Relaxed surfaces of YMgF5 (C2/c)

Miller indices refer to the conventional cell with roughly a = 8.9 Å, b = 6.6 Å, c = 7.5 Å, beta = 114.5°. A slab's termination, or an adsorbate's site, needn't be the most stable one. Unless it was free, the lattice is the bulk crystal's, which may come from another functional.

A (010) slab (30 F, 6 Mg and 6 Y atoms), relaxed in r2SCAN:
42
Lattice="7.4618 0 0 -3.7096 8.1035 0 0 0 24.3056" pbc="T T F"
F 3.9 0.038 7.698
F 3.583 8.065 7.698
F 3.742 4.052 8.4
F 1.722 2.165 8.473
F -1.701 5.938 8.473
Y 1.865 0 8.556
F 5.682 2.144 8.943
F 1.801 5.96 8.943
Mg 1.956 4.027 8.963
Mg 5.527 4.077 8.963
Y 5.596 0 9.121
F 0.011 4.052 9.507
F 3.354 0.138 10.195
F -3.333 7.966 10.195
F 2.179 3.934 10.92
F 5.304 4.169 10.92
F 5.596 0 11.408
Y 0.011 4.052 11.751
F 0.059 1.941 11.963
F -0.038 6.163 11.963
Mg 0 0 12.153
Mg 3.731 0 12.153
F 3.79 1.941 12.343
F 3.693 6.163 12.343
Y 3.742 4.052 12.554
F 1.865 0 12.898
F -1.552 3.934 13.386
F 1.573 4.169 13.386
F 7.085 0.138 14.11
F 0.398 7.966 14.11
F 3.742 4.052 14.799
Y 1.865 0 15.185
Mg -1.774 4.027 15.343
Mg 1.796 4.077 15.343
F 1.951 2.144 15.362
F -1.93 5.96 15.362
Y 5.596 0 15.75
F 5.453 2.165 15.833
F 2.03 5.938 15.833
F 0.011 4.052 15.905
F 0.169 0.038 16.608
F -0.148 8.065 16.608

A (010) slab with CO added as an adsorbate (1 C, 30 F, 6 Mg, 1 O and 6 Y atoms), relaxed in r2SCAN with the first 26 atoms held:
44
Lattice="7.4618 0 0 -3.7096 8.1035 0 0 0 24.3056" pbc="T T F"
F 3.9 0.038 6.448
F 3.583 8.065 6.448
F 1.722 2.165 7.223
F 3.742 4.052 7.15
F -1.701 5.938 7.223
Y 1.865 0 7.306
F 5.682 2.144 7.693
Mg 1.956 4.027 7.713
Mg 5.527 4.077 7.713
F 1.801 5.96 7.693
Y 5.596 0 7.871
F 0.011 4.052 8.257
F 3.354 0.138 8.945
F -3.333 7.966 8.945
F 2.179 3.934 9.67
F 5.304 4.169 9.67
F 5.596 0 10.158
Y 0.011 4.052 10.501
F 0.059 1.941 10.713
F -0.038 6.163 10.713
Mg 0 0 10.903
Mg 3.731 0 10.903
F 3.79 1.941 11.093
F 3.693 6.163 11.093
Y 3.742 4.052 11.304
F 1.865 0 11.648
F -1.556 3.916 12.148
F 1.566 4.17 12.137
F 7.094 0.13 12.862
F 0.404 7.959 12.857
F 3.721 4.041 13.544
Y 1.874 0.007 13.918
F -1.909 5.978 13.999
F 1.941 2.145 14.144
Mg -1.808 4.023 14.14
Mg 1.778 4.071 14.086
Y 1.896 8.076 14.491
F 5.469 2.121 14.556
F 2.047 5.91 14.633
F 0.001 4.059 14.671
F -0.143 8.039 15.357
F -3.526 8.088 15.361
C 4.985 4.612 16.425
O 4.818 5.012 17.46

A (010) slab with CO added as an adsorbate (1 C, 30 F, 6 Mg, 1 O and 6 Y atoms), relaxed in r2SCAN with the first 26 atoms held:
44
Lattice="7.4618 0 0 -3.7096 8.1035 0 0 0 24.3056" pbc="T T F"
F 3.9 0.038 6.448
F 3.583 8.065 6.448
F 1.722 2.165 7.223
F 3.742 4.052 7.15
F -1.701 5.938 7.223
Y 1.865 0 7.306
F 5.682 2.144 7.693
Mg 1.956 4.027 7.713
Mg 5.527 4.077 7.713
F 1.801 5.96 7.693
Y 5.596 0 7.871
F 0.011 4.052 8.257
F 3.354 0.138 8.945
F -3.333 7.966 8.945
F 2.179 3.934 9.67
F 5.304 4.169 9.67
F 5.596 0 10.158
Y 0.011 4.052 10.501
F 0.059 1.941 10.713
F -0.038 6.163 10.713
Mg 0 0 10.903
Mg 3.731 0 10.903
F 3.79 1.941 11.093
F 3.693 6.163 11.093
Y 3.742 4.052 11.304
F 1.865 0 11.648
F -1.55 3.927 12.135
F 1.571 4.18 12.136
F 7.079 0.137 12.87
F 0.406 7.97 12.869
F 3.742 4.051 13.548
Y 1.867 0.003 13.912
F 1.948 2.152 14.109
Mg -1.771 4.027 14.087
Mg 1.795 4.083 14.088
F -1.928 5.958 14.1
Y 5.597 0.003 14.542
F 5.452 2.176 14.625
F 2.038 5.935 14.618
F 0.012 4.057 14.671
F 0.213 0.043 15.353
F -0.187 8.067 15.352
C 1.945 8.057 17.308
O 2.02 8.027 18.428
